Relaxed point defects in Mn3Al10 (P63/mmc)

Each is one defect in a periodic cell, named by the atoms that it adds and removes. Nearby atoms may have rearranged, and its site needn't be the most stable one. Unless it was free, the lattice is the bulk crystal's, which may come from another functional.

Si in place of one Al atom (Al59Mn18Si), relaxed in r2SCAN:
78
Lattice="7.5172 0 -7.864 -3.7586 6.5101 -7.864 3.7586 6.5101 7.864" pbc="T T T"
Al 3.762 6.512 -11.812
Al 5.168 2.977 -9.824
Mn 3.765 4.984 -9.84
Al -0.002 7.061 -9.824
Mn 2.437 7.274 -9.84
Mn 5.084 7.278 -9.84
Al 6.12 9.497 -9.825
Al 1.464 5.182 -8.359
Al 6.063 5.187 -8.359
Al 3.758 9.168 -8.36
Al 3.762 6.512 -7.868
Al 5.222 1.33 -7.376
Al 3.76 3.856 -7.369
Al -1.455 7.839 -7.376
Al 1.463 7.841 -7.369
Al 6.062 7.838 -7.369
Al 7.52 10.367 -7.376
Mn 7.522 1.514 -5.943
Al 1.399 3.535 -5.893
Al 6.122 3.527 -5.9
Mn 2.437 5.748 -5.898
Mn 5.086 5.746 -5.898
Mn -2.447 5.755 -5.943
Al -0.003 5.961 -5.901
Al 7.521 5.954 -5.894
Mn 3.763 8.041 -5.898
Al 2.365 10.047 -5.894
Al 5.167 10.048 -5.901
Mn 6.211 12.268 -5.944
Al 2.302 1.328 -4.416
Al 5.22 1.329 -4.433
Al 3.761 3.852 -4.425
Al -1.456 7.84 -4.432
Al 1.459 7.842 -4.425
Al 6.065 7.841 -4.425
Al 8.981 7.84 -4.417
Al 0.002 10.368 -4.417
Al 7.521 10.366 -4.433
Al 3.762 6.512 -3.931
Al 0.002 2.658 -3.429
Al 7.521 2.656 -3.445
Al -1.457 5.184 -3.446
Al 1.458 5.183 -3.437
Al 6.065 5.182 -3.437
Al 8.979 5.183 -3.429
Al 3.762 9.171 -3.437
Al 2.304 11.695 -3.429
Al 5.221 11.695 -3.445
Al 2.357 2.976 -1.961
Al 5.159 2.977 -1.968
Mn 3.76 4.983 -1.964
Al 0.002 7.069 -1.968
Al 7.527 7.063 -1.961
Mn 2.438 7.278 -1.964
Mn 5.087 7.275 -1.964
Al 1.402 9.497 -1.96
Al 6.124 9.489 -1.968
Mn 1.314 0.756 -1.918
Mn 9.971 7.269 -1.918
Mn 0.002 11.511 -1.918
Al 0.005 2.657 -0.486
Al 1.461 5.185 -0.492
Al 6.061 5.183 -0.493
Al 8.98 5.186 -0.486
Al 3.763 9.167 -0.492
Al 2.303 11.694 -0.486
Si 0.004 0.002 0.001
Al 3.762 6.512 0.006
Al 3.765 3.857 0.498
Al 1.46 7.837 0.498
Al 6.06 7.842 0.498
Al 1.404 3.527 1.962
Mn 2.44 5.745 1.978
Mn 5.087 5.75 1.978
Al 7.526 5.963 1.963
Mn 3.759 8.04 1.978
Al 2.356 10.046 1.963
Al 3.762 6.512 3.95
